Relaxed structures: Pna21 MgSiN2(010) on P4/mmm Ca3BN3(110)

3 cells of MgSiN2(010) on 2 of Ca3BN3(110), with [001] along [1-10]; the film is strained by +2.6% and +0.8% in the plane and −1.3% along its normal. The learned potential PET-MAD placed the film on the substrate, for up to three pairs of terminations. DFT then relaxed up to 6 Å on each side of the interface, with the rest of the substrate held and the rest of the film rigid, and the same atoms of each slab alone.

The interface (18 B, 54 Ca, 36 Mg, 126 N and 36 Si atoms), relaxed in r2SCAN+rVV10:
270
Lattice="5.0128 0 0 0 16.1975 0 0 0 53.76" pbc="T T F"
Ca 2.508 2.194 6.974
N 5.007 2.688 7.03
B 0 4.04 6.982
N 0.003 5.391 7.038
Ca 2.509 5.897 6.975
Ca 2.508 10.293 6.974
N 5.007 10.787 7.03
B 0 12.139 6.982
N 0.003 13.49 7.038
Ca 2.509 13.996 6.975
Ca 0.003 8.097 7.111
N 2.503 8.093 7.085
Ca 0.003 16.195 7.111
N 2.503 16.192 7.085
Ca 0 2.271 9.486
N 2.504 2.705 9.496
B 2.507 4.05 9.49
N 2.509 5.395 9.5
Ca 0.002 5.825 9.487
N 0 8.097 9.498
Ca 2.507 8.096 9.532
Ca 0 10.369 9.486
N 2.504 10.804 9.496
B 2.507 12.149 9.49
N 2.509 13.494 9.5
Ca 0.002 13.924 9.487
N 0 16.196 9.498
Ca 2.507 16.195 9.532
Ca 0 0 11.997
N 2.506 0 11.997
Ca 2.506 2.25 11.997
N 0 2.703 11.997
B 0 4.049 11.997
N 0 5.396 11.997
Ca 2.506 5.848 11.997
Ca 0 8.099 11.997
N 2.506 8.099 11.997
Ca 2.506 10.349 11.997
N 0 10.802 11.997
B 0 12.148 11.997
N 0 13.494 11.997
Ca 2.506 13.947 11.997
N 0 0 14.503
Ca 2.506 0 14.503
Ca 0 2.25 14.503
N 2.506 2.703 14.503
B 2.506 4.049 14.503
N 2.506 5.396 14.503
Ca 0 5.848 14.503
N 0 8.099 14.503
Ca 2.506 8.099 14.503
Ca 0 10.349 14.503
N 2.506 10.802 14.503
B 2.506 12.148 14.503
N 2.506 13.494 14.503
Ca 0 13.947 14.503
Ca 0 0 17.009
N 2.506 0 17.009
Ca 2.506 2.25 17.009
N 0 2.703 17.009
B 0 4.049 17.009
N 0 5.396 17.009
Ca 2.506 5.848 17.009
Ca 0 8.099 17.009
N 2.506 8.099 17.009
Ca 2.506 10.349 17.009
N 0 10.802 17.009
B 0 12.148 17.009
N 0 13.494 17.009
Ca 2.506 13.947 17.009
N 0 0 19.516
Ca 2.506 0 19.516
Ca 0 2.25 19.516
N 2.506 2.703 19.516
B 2.506 4.049 19.516
N 2.506 5.396 19.516
Ca 0 5.848 19.516
N 0 8.099 19.516
Ca 2.506 8.099 19.516
Ca 0 10.349 19.516
N 2.506 10.802 19.516
B 2.506 12.148 19.516
N 2.506 13.494 19.516
Ca 0 13.947 19.516
Ca 0 0 22.022
N 2.506 0 22.022
Ca 2.506 2.25 22.022
N 0 2.703 22.022
B 0 4.049 22.022
N 0 5.396 22.022
Ca 2.506 5.848 22.022
Ca 0 8.099 22.022
N 2.506 8.099 22.022
Ca 2.506 10.349 22.022
N 0 10.802 22.022
B 0 12.148 22.022
N 0 13.494 22.022
Ca 2.506 13.947 22.022
N 2.754 5.282 24.433
Ca 2.255 0.017 24.459
Ca 4.756 2.288 24.513
N 2.228 2.638 24.509
B 2.473 3.972 24.493
Ca 0.2 5.851 24.455
N 0.321 8.15 24.524
B 2.516 12.151 24.537
N 2.254 13.474 24.462
N 4.746 -0.002 24.608
Ca 2.795 8.077 24.578
Ca 0.253 10.359 24.569
N 2.776 10.831 24.588
Ca 4.764 13.916 24.554
N 0.52 5.157 26.691
B 4.955 3.974 26.869
Ca 1.913 2.288 27.041
N 4.346 2.776 27.038
Ca 0.577 7.806 27
N 3.223 7.899 27.016
N 4.382 13.324 27.026
Ca 2.001 13.862 26.97
Ca 4.414 0.134 27.061
Ca 3.012 5.658 27.186
Ca 3.015 10.31 27.165
B 0.052 12.213 27.304
N 1.824 0.036 27.418
N 0.851 11.134 27.452
N 1.287 8.739 29.039
N 1.722 3.387 29.071
Mg 3.337 8.403 29.139
Si 1.388 15.702 29.093
Mg 3.799 3.107 29.199
Si 0.766 10.317 29.224
N 1.788 14.048 29.155
N 4.071 10.44 29.324
Mg 3.869 13.95 29.254
N 4.646 15.928 29.333
N 4.35 5.11 29.408
Si 0.984 4.788 29.534
N 2.07 0.342 30.465
N 1.678 11.098 30.512
N 1.827 5.776 30.59
Si 3.784 0.362 30.697
Mg 1.275 2.163 30.713
Mg 0.996 7.691 30.732
Si 3.427 11.151 30.732
Si 3.574 5.795 30.815
Mg 1.173 13.028 30.751
N 4.194 2.09 30.958
N 3.953 7.475 30.965
N 4.041 12.809 30.97
N 3.926 10.181 32.145
N 4.123 15.556 32.121
N 4.034 4.788 32.174
Si 3.64 3.059 32.339
Si 3.512 8.487 32.347
Mg 1.056 10.345 32.346
Si 3.622 13.853 32.329
Mg 1.25 15.727 32.28
Mg 1.155 4.911 32.433
N 1.9 2.967 32.517
N 1.783 8.386 32.523
N 1.888 13.785 32.544
N 4.326 7.831 33.748
N 4.388 2.43 33.756
N 4.374 13.225 33.759
Mg 3.693 0.463 33.891
Si 1.11 2.318 33.935
Mg 3.642 5.897 33.937
Si 1.052 7.737 33.939
Mg 3.631 11.292 33.911
Si 1.094 13.133 33.938
N 1.534 0.625 34.124
N 1.534 6.024 34.124
N 1.534 11.423 34.124
N 1.534 3.322 35.33
N 1.534 8.722 35.33
N 1.534 14.121 35.33
Mg 3.655 3.184 35.541
Si 1.084 5.027 35.518
Mg 3.655 8.584 35.541
Si 1.084 10.426 35.518
Mg 3.655 13.983 35.541
Si 1.084 15.825 35.518
N 4.362 5.131 35.704
N 4.362 10.531 35.704
N 4.362 15.93 35.704
N 1.856 0.274 36.932
N 1.856 5.673 36.932
N 1.856 11.072 36.932
Si 3.591 0.378 37.117
Mg 1.146 2.22 37.094
Si 3.591 5.777 37.117
Mg 1.146 7.619 37.094
Si 3.591 11.176 37.117
Mg 1.146 13.018 37.094
N 4.041 2.081 37.304
N 4.041 7.48 37.304
N 4.041 12.879 37.304
N 4.041 4.781 38.511
N 4.041 10.18 38.511
N 4.041 15.579 38.511
Si 3.591 3.077 38.698
Mg 1.146 4.92 38.722
Si 3.591 8.476 38.698
Mg 1.146 10.319 38.722
Si 3.591 13.875 38.698
Mg 1.146 15.719 38.722
N 1.854 2.974 38.881
N 1.854 8.373 38.881
N 1.854 13.772 38.881
N 4.36 2.431 40.112
N 4.36 7.83 40.112
N 4.36 13.229 40.112
Mg 3.654 0.485 40.273
Si 1.083 2.328 40.296
Mg 3.654 5.884 40.273
Si 1.083 7.727 40.296
Mg 3.654 11.283 40.273
Si 1.083 13.126 40.296
N 1.534 0.625 40.485
N 1.534 6.024 40.485
N 1.534 11.423 40.485
N 1.534 3.322 41.69
N 1.534 8.722 41.69
N 1.534 14.121 41.69
Mg 3.655 3.184 41.901
Si 1.084 5.027 41.878
Mg 3.655 8.584 41.901
Si 1.084 10.426 41.878
Mg 3.655 13.983 41.901
Si 1.084 15.825 41.878
N 4.365 5.127 42.066
N 4.365 10.526 42.066
N 4.365 15.926 42.066
N 1.855 0.262 43.296
N 1.855 5.661 43.296
N 1.855 11.06 43.296
Mg 1.158 2.211 43.406
Mg 1.158 7.61 43.406
Mg 1.158 13.009 43.406
Si 3.589 0.37 43.481
Si 3.589 5.769 43.481
Si 3.589 11.169 43.481
N 4.037 2.084 43.648
N 4.037 7.483 43.648
N 4.037 12.882 43.648
N 4.039 4.78 44.878
N 4.039 10.18 44.878
N 4.039 15.579 44.878
Si 3.618 3.081 45.056
Mg 1.137 4.875 45.132
Si 3.618 8.48 45.056
Mg 1.137 10.275 45.132
Si 3.618 13.879 45.056
Mg 1.137 15.674 45.132
N 1.879 2.99 45.231
N 1.879 8.389 45.231
N 1.879 13.788 45.231
Si 1.016 2.027 46.327
Si 1.016 7.427 46.327
Si 1.016 12.826 46.327
N 4.402 2.396 46.428
N 4.402 7.795 46.428
N 4.402 13.194 46.428
Mg 3.592 0.507 46.646
Mg 3.592 5.907 46.646
Mg 3.592 11.306 46.646
N 1.575 0.571 46.805
N 1.575 5.97 46.805
N 1.575 11.369 46.805

The strained slab of Pna21 MgSiN2(010) alone (36 Mg, 72 N and 36 Si atoms), relaxed in r2SCAN+rVV10:
144
Lattice="5.0128 0 0 0 16.1975 0 0 0 32" pbc="T T F"
N 1.577 3.277 7.101
N 1.577 8.676 7.101
N 1.578 14.075 7.101
Mg 3.598 3.207 7.25
Mg 3.598 8.606 7.25
Mg 3.598 14.005 7.25
N 4.399 5.099 7.474
N 4.399 10.499 7.474
N 4.399 15.898 7.474
Si 1.013 4.734 7.577
Si 1.013 10.133 7.577
Si 1.013 15.533 7.577
N 1.88 0.303 8.667
N 1.88 5.703 8.667
N 1.88 11.102 8.667
Si 3.619 0.389 8.844
Mg 1.138 2.188 8.77
Si 3.619 5.788 8.844
Mg 1.138 7.587 8.77
Si 3.619 11.188 8.844
Mg 1.138 12.986 8.77
N 4.045 2.09 9.023
N 4.045 7.489 9.023
N 4.045 12.888 9.023
N 4.039 4.792 10.255
N 4.039 10.191 10.255
N 4.039 15.591 10.255
Si 3.591 3.08 10.42
Si 3.591 8.479 10.419
Si 3.591 13.879 10.42
Mg 1.158 4.92 10.491
Mg 1.158 10.319 10.491
Mg 1.158 15.719 10.491
N 1.854 2.97 10.604
N 1.854 8.37 10.604
N 1.854 13.769 10.604
N 4.363 2.436 11.838
N 4.363 7.835 11.837
N 4.363 13.234 11.838
Mg 3.654 0.495 12.009
Si 1.087 2.334 12.022
Mg 3.654 5.895 12.009
Si 1.087 7.733 12.022
Mg 3.654 11.294 12.009
Si 1.087 13.133 12.022
N 1.535 0.629 12.217
N 1.535 6.028 12.217
N 1.535 11.428 12.217
N 1.535 3.327 13.422
N 1.535 8.726 13.422
N 1.535 14.125 13.422
Mg 3.656 3.189 13.634
Si 1.085 5.031 13.611
Mg 3.656 8.588 13.634
Si 1.085 10.431 13.611
Mg 3.656 13.987 13.634
Si 1.085 15.83 13.611
N 4.363 5.136 13.797
N 4.363 10.535 13.797
N 4.363 15.934 13.797
N 1.857 0.278 15.025
N 1.857 5.677 15.025
N 1.857 11.077 15.025
Si 3.593 0.382 15.21
Mg 1.147 2.224 15.187
Si 3.593 5.781 15.21
Mg 1.147 7.623 15.187
Si 3.593 11.181 15.21
Mg 1.147 13.023 15.187
N 4.042 2.086 15.397
N 4.042 7.485 15.397
N 4.042 12.884 15.397
N 4.042 4.786 16.604
N 4.042 10.185 16.604
N 4.042 15.584 16.604
Si 3.592 3.082 16.791
Mg 1.147 4.925 16.814
Si 3.592 8.481 16.791
Mg 1.147 10.324 16.814
Si 3.592 13.88 16.791
Mg 1.147 15.723 16.814
N 1.855 2.978 16.974
N 1.855 8.377 16.974
N 1.855 13.777 16.974
N 4.361 2.436 18.204
N 4.361 7.835 18.204
N 4.361 13.234 18.204
Mg 3.655 0.49 18.366
Si 1.084 2.333 18.389
Mg 3.655 5.889 18.366
Si 1.084 7.732 18.389
Mg 3.655 11.288 18.366
Si 1.084 13.131 18.389
N 1.535 0.629 18.578
N 1.535 6.028 18.578
N 1.535 11.428 18.578
N 1.535 3.327 19.783
N 1.535 8.726 19.783
N 1.535 14.125 19.783
Mg 3.656 3.189 19.994
Si 1.085 5.031 19.971
Mg 3.656 8.588 19.994
Si 1.085 10.431 19.971
Mg 3.656 13.987 19.994
Si 1.085 15.83 19.971
N 4.366 5.132 20.159
N 4.366 10.531 20.159
N 4.366 15.93 20.159
N 1.856 0.267 21.389
N 1.856 5.666 21.389
N 1.856 11.065 21.389
Mg 1.159 2.216 21.499
Mg 1.159 7.615 21.499
Mg 1.159 13.014 21.499
Si 3.59 0.375 21.573
Si 3.59 5.774 21.573
Si 3.59 11.173 21.573
N 4.038 2.089 21.741
N 4.038 7.488 21.741
N 4.038 12.887 21.741
N 4.04 4.785 22.971
N 4.04 10.184 22.971
N 4.04 15.583 22.971
Si 3.619 3.085 23.148
Si 3.619 8.484 23.148
Si 3.619 13.883 23.148
Mg 1.139 4.88 23.225
Mg 1.139 10.279 23.225
Mg 1.139 15.678 23.225
N 1.881 2.994 23.324
N 1.881 8.393 23.324
N 1.881 13.793 23.324
Si 1.017 2.032 24.419
Si 1.017 7.431 24.419
Si 1.017 12.83 24.419
N 4.403 2.401 24.52
N 4.403 7.8 24.52
N 4.403 13.199 24.52
Mg 3.593 0.512 24.739
Mg 3.593 5.911 24.739
Mg 3.593 11.31 24.739
N 1.576 0.575 24.898
N 1.576 5.975 24.898
N 1.576 11.374 24.898

The interface (18 B, 54 Ca, 36 Mg, 126 N and 36 Si atoms), relaxed in r2SCAN+rVV10:
270
Lattice="5.0128 0 0 0 16.1975 0 0 0 53.76" pbc="T T F"
Ca 2.508 2.194 6.956
N 5.007 2.688 7.012
B 0 4.04 6.964
N 0.003 5.391 7.02
Ca 2.509 5.897 6.957
Ca 2.508 10.293 6.956
N 5.007 10.787 7.012
B 0 12.139 6.964
N 0.003 13.49 7.02
Ca 2.509 13.996 6.957
Ca 0.003 8.097 7.094
N 2.503 8.093 7.067
Ca 0.003 16.195 7.094
N 2.503 16.192 7.067
Ca 0 2.271 9.468
N 2.504 2.705 9.478
B 2.507 4.05 9.472
N 2.509 5.395 9.482
Ca 0.002 5.825 9.47
N 0 8.097 9.48
Ca 2.507 8.096 9.514
Ca 0 10.369 9.468
N 2.504 10.804 9.478
B 2.507 12.149 9.472
N 2.509 13.494 9.482
Ca 0.002 13.924 9.47
N 0 16.196 9.48
Ca 2.507 16.195 9.514
Ca 0 0 11.979
N 2.506 0 11.979
Ca 2.506 2.25 11.979
N 0 2.703 11.979
B 0 4.049 11.979
N 0 5.396 11.979
Ca 2.506 5.848 11.979
Ca 0 8.099 11.979
N 2.506 8.099 11.979
Ca 2.506 10.349 11.979
N 0 10.802 11.979
B 0 12.148 11.979
N 0 13.494 11.979
Ca 2.506 13.947 11.979
N 0 0 14.485
Ca 2.506 0 14.485
Ca 0 2.25 14.485
N 2.506 2.703 14.485
B 2.506 4.049 14.485
N 2.506 5.396 14.485
Ca 0 5.848 14.485
N 0 8.099 14.485
Ca 2.506 8.099 14.485
Ca 0 10.349 14.485
N 2.506 10.802 14.485
B 2.506 12.148 14.485
N 2.506 13.494 14.485
Ca 0 13.947 14.485
Ca 0 0 16.992
N 2.506 0 16.992
Ca 2.506 2.25 16.992
N 0 2.703 16.992
B 0 4.049 16.992
N 0 5.396 16.992
Ca 2.506 5.848 16.992
Ca 0 8.099 16.992
N 2.506 8.099 16.992
Ca 2.506 10.349 16.992
N 0 10.802 16.992
B 0 12.148 16.992
N 0 13.494 16.992
Ca 2.506 13.947 16.992
N 0 0 19.498
Ca 2.506 0 19.498
Ca 0 2.25 19.498
N 2.506 2.703 19.498
B 2.506 4.049 19.498
N 2.506 5.396 19.498
Ca 0 5.848 19.498
N 0 8.099 19.498
Ca 2.506 8.099 19.498
Ca 0 10.349 19.498
N 2.506 10.802 19.498
B 2.506 12.148 19.498
N 2.506 13.494 19.498
Ca 0 13.947 19.498
Ca 0 0 22.004
N 2.506 0 22.004
Ca 2.506 2.25 22.004
N 0 2.703 22.004
B 0 4.049 22.004
N 0 5.396 22.004
Ca 2.506 5.848 22.004
Ca 0 8.099 22.004
N 2.506 8.099 22.004
Ca 2.506 10.349 22.004
N 0 10.802 22.004
B 0 12.148 22.004
N 0 13.494 22.004
Ca 2.506 13.947 22.004
N 2.303 5.3 24.436
Ca 4.79 10.348 24.444
N 2.264 10.903 24.398
N 2.758 2.647 24.528
B 2.533 3.974 24.491
Ca 4.776 5.818 24.467
N 4.707 8.038 24.498
Ca 2.239 8.099 24.498
B 2.535 12.219 24.492
N 2.778 13.547 24.546
Ca 0.241 13.932 24.542
Ca 2.76 16.186 24.502
N 0.29 0.007 24.595
Ca 0.23 2.266 24.578
N 4.487 11 26.749
Ca 1.932 5.815 26.884
Ca 2.021 10.408 26.921
B 0.049 12.194 26.875
N 0.538 3.131 26.956
N 1.856 8.155 26.956
Ca 4.406 8.213 26.998
N 0.59 13.429 27.022
Ca 2.954 2.378 27.094
Ca 0.574 16.051 27.105
Ca 3.065 13.891 27.218
B 4.898 4.243 27.294
N 3.302 16.194 27.374
N 4.256 5.412 27.501
N 1.356 0.502 29.128
Si 3.045 0.451 29.099
N 1.925 5.767 29.071
Mg 1.376 7.703 29.066
N 1.71 11.13 29.067
Si 3.59 5.875 29.23
Mg 0.806 12.975 29.206
N 3.655 2.131 29.315
Mg 0.682 2.345 29.286
N 4.17 7.542 29.387
N 3.794 12.965 29.417
Si 3.258 11.375 29.544
N 4.05 4.778 30.509
N 3.721 15.652 30.453
N 3.982 10.243 30.571
Si 3.371 3.132 30.709
Mg 1.083 5.053 30.732
Si 3.577 8.491 30.735
Mg 1.016 10.312 30.799
Si 3.319 14 30.767
Mg 0.805 15.809 30.772
N 1.59 13.848 30.916
N 1.657 3.113 30.975
N 1.845 8.433 30.953
N 4.165 2.485 32.134
N 4.303 7.896 32.178
N 4.135 13.334 32.168
Mg 3.421 0.562 32.288
Mg 3.569 5.924 32.292
Si 1.023 7.777 32.349
Si 0.888 2.414 32.352
Mg 3.481 11.377 32.396
Si 0.869 13.208 32.352
N 1.327 0.696 32.539
N 1.348 11.498 32.532
N 1.442 6.08 32.554
N 1.413 8.8 33.744
N 1.349 14.189 33.736
N 1.349 3.381 33.76
Mg 3.481 3.246 33.939
Si 0.932 5.089 33.933
Mg 3.523 8.635 33.948
Si 0.928 10.491 33.933
Si 0.911 15.907 33.928
Mg 3.465 14.076 33.975
N 4.199 5.199 34.117
N 4.199 10.599 34.117
N 4.199 15.998 34.117
N 1.693 0.342 35.345
N 1.693 5.741 35.345
N 1.693 11.14 35.345
Si 3.428 0.446 35.53
Mg 0.983 2.288 35.506
Si 3.428 5.845 35.53
Mg 0.983 7.687 35.506
Si 3.428 11.244 35.53
Mg 0.983 13.086 35.506
N 3.878 2.149 35.717
N 3.878 7.548 35.717
N 3.878 12.947 35.717
N 3.878 4.849 36.924
N 3.878 10.248 36.924
N 3.878 15.648 36.924
Si 3.428 3.145 37.111
Mg 0.983 4.988 37.135
Si 3.428 8.544 37.111
Mg 0.983 10.387 37.135
Si 3.428 13.943 37.111
Mg 0.983 15.787 37.135
N 1.691 3.042 37.294
N 1.691 8.441 37.294
N 1.691 13.84 37.294
N 4.197 2.499 38.524
N 4.197 7.898 38.524
N 4.197 13.298 38.524
Mg 3.491 0.553 38.686
Si 0.92 2.396 38.709
Mg 3.491 5.952 38.686
Si 0.92 7.795 38.709
Mg 3.491 11.351 38.686
Si 0.92 13.194 38.709
N 1.371 0.693 38.898
N 1.371 6.092 38.898
N 1.371 11.491 38.898
N 1.371 3.39 40.103
N 1.371 8.79 40.103
N 1.371 14.189 40.103
Mg 3.492 3.252 40.314
Si 0.921 5.095 40.291
Mg 3.492 8.652 40.314
Si 0.921 10.494 40.291
Mg 3.492 14.051 40.314
Si 0.921 15.893 40.291
N 4.199 5.199 40.477
N 4.199 10.599 40.477
N 4.199 15.998 40.477
N 1.693 0.342 41.706
N 1.693 5.741 41.706
N 1.693 11.14 41.706
Si 3.428 0.446 41.89
Mg 0.983 2.288 41.867
Si 3.428 5.845 41.89
Mg 0.983 7.687 41.867
Si 3.428 11.244 41.89
Mg 0.983 13.086 41.867
N 3.875 2.152 42.08
N 3.875 7.551 42.08
N 3.875 12.95 42.08
N 3.866 4.854 43.289
N 3.866 10.253 43.289
N 3.866 15.652 43.289
Si 3.423 3.143 43.474
Mg 0.984 4.978 43.461
Si 3.423 8.542 43.474
Mg 0.984 10.377 43.461
Si 3.423 13.941 43.474
Mg 0.984 15.776 43.461
N 1.685 3.024 43.643
N 1.685 8.423 43.643
N 1.685 13.823 43.643
N 4.191 2.501 44.899
N 4.191 7.9 44.899
N 4.191 13.299 44.899
Mg 3.455 0.573 45.096
Si 0.912 2.404 45.079
Mg 3.455 5.972 45.096
Si 0.912 7.803 45.079
Mg 3.455 11.371 45.096
Si 0.912 13.202 45.079
N 1.386 0.706 45.269
N 1.386 6.105 45.269
N 1.386 11.504 45.269
N 1.415 3.421 46.4
Si 0.704 4.958 46.355
N 1.415 8.821 46.4
Si 0.704 10.357 46.355
N 1.415 14.22 46.4
Si 0.704 15.756 46.355
Mg 3.428 3.354 46.661
Mg 3.428 8.753 46.661
Mg 3.428 14.152 46.661
N 4.175 5.191 46.825
N 4.175 10.591 46.825
N 4.175 15.99 46.825

The strained slab of Pna21 MgSiN2(010) alone (36 Mg, 72 N and 36 Si atoms), relaxed in r2SCAN+rVV10:
144
Lattice="5.0128 0 0 0 16.1975 0 0 0 32" pbc="T T F"
N 1.651 0.357 7.07
N 1.651 5.757 7.071
N 1.651 11.156 7.07
Mg 0.905 2.197 7.243
Mg 0.905 7.596 7.243
Mg 0.905 12.995 7.243
Si 3.192 0.587 7.549
N 3.907 2.122 7.51
Si 3.192 5.986 7.549
N 3.907 7.521 7.51
Si 3.192 11.385 7.549
N 3.907 12.921 7.51
N 3.876 4.837 8.636
N 3.876 10.236 8.636
N 3.876 15.635 8.636
Si 3.401 3.139 8.83
Mg 0.932 4.972 8.797
Si 3.401 8.539 8.83
Mg 0.932 10.371 8.797
Si 3.401 13.938 8.83
Mg 0.932 15.771 8.797
N 1.665 3.043 9.008
N 1.665 8.443 9.008
N 1.665 13.842 9.008
N 4.17 2.519 10.268
N 4.17 7.918 10.268
N 4.17 13.318 10.268
Mg 3.473 0.565 10.445
Si 0.897 2.399 10.431
Mg 3.472 5.964 10.445
Si 0.897 7.798 10.431
Mg 3.473 11.364 10.445
Si 0.897 13.197 10.431
N 1.343 0.687 10.614
N 1.343 6.086 10.614
N 1.343 11.485 10.614
N 1.354 3.389 11.828
N 1.355 8.788 11.828
N 1.354 14.188 11.828
Si 0.906 5.095 12.013
Si 0.907 10.494 12.013
Si 0.907 15.893 12.012
Mg 3.467 3.26 12.051
Mg 3.467 8.659 12.051
Mg 3.467 14.058 12.051
N 4.182 5.2 12.204
N 4.182 10.599 12.204
N 4.182 15.998 12.204
N 1.676 0.342 13.433
N 1.676 5.741 13.433
N 1.676 11.14 13.433
Si 3.412 0.446 13.618
Mg 0.967 2.288 13.594
Si 3.412 5.845 13.618
Mg 0.967 7.687 13.594
Si 3.412 11.244 13.618
Mg 0.967 13.086 13.594
N 3.861 2.149 13.805
N 3.861 7.548 13.805
N 3.861 12.948 13.805
N 3.861 4.849 15.012
N 3.861 10.248 15.012
N 3.861 15.648 15.012
Si 3.411 3.145 15.199
Mg 0.966 4.989 15.222
Si 3.411 8.544 15.199
Mg 0.966 10.388 15.222
Si 3.411 13.944 15.199
Mg 0.966 15.787 15.222
N 1.674 3.042 15.382
N 1.674 8.441 15.382
N 1.674 13.84 15.382
N 4.181 2.499 16.612
N 4.181 7.899 16.612
N 4.181 13.298 16.612
Mg 3.474 0.553 16.774
Si 0.903 2.396 16.797
Mg 3.474 5.953 16.774
Si 0.903 7.795 16.797
Mg 3.474 11.352 16.774
Si 0.903 13.194 16.797
N 1.354 0.693 16.985
N 1.354 6.092 16.985
N 1.354 11.491 16.985
N 1.354 3.39 18.191
N 1.354 8.79 18.191
N 1.354 14.189 18.191
Mg 3.475 3.253 18.402
Si 0.905 5.095 18.379
Mg 3.475 8.652 18.402
Si 0.905 10.494 18.379
Mg 3.475 14.051 18.402
Si 0.905 15.893 18.379
N 4.182 5.2 18.565
N 4.182 10.599 18.565
N 4.182 15.998 18.565
N 1.676 0.342 19.794
N 1.676 5.741 19.794
N 1.676 11.14 19.794
Si 3.412 0.446 19.978
Mg 0.967 2.288 19.955
Si 3.412 5.845 19.978
Mg 0.967 7.687 19.955
Si 3.412 11.244 19.978
Mg 0.967 13.086 19.955
N 3.858 2.152 20.168
N 3.858 7.551 20.168
N 3.858 12.95 20.168
N 3.849 4.854 21.377
N 3.849 10.253 21.377
N 3.849 15.652 21.377
Mg 0.967 4.978 21.549
Mg 0.967 10.377 21.549
Mg 0.967 15.776 21.549
Si 3.407 3.143 21.562
Si 3.407 8.542 21.562
Si 3.407 13.942 21.562
N 1.668 3.024 21.731
N 1.668 8.424 21.731
N 1.668 13.823 21.731
N 4.175 2.501 22.987
N 4.175 7.9 22.987
N 4.175 13.299 22.987
Mg 3.438 0.573 23.184
Si 0.895 2.404 23.167
Mg 3.438 5.973 23.184
Si 0.895 7.803 23.167
Mg 3.438 11.372 23.184
Si 0.895 13.202 23.167
N 1.369 0.706 23.357
N 1.369 6.105 23.357
N 1.369 11.504 23.357
Si 0.687 4.958 24.443
Si 0.687 10.357 24.443
Si 0.687 15.756 24.443
N 1.398 3.422 24.488
N 1.398 8.821 24.488
N 1.398 14.22 24.488
Mg 3.411 3.354 24.75
Mg 3.411 8.753 24.75
Mg 3.411 14.152 24.75
N 4.158 5.191 24.913
N 4.158 10.591 24.913
N 4.158 15.99 24.913
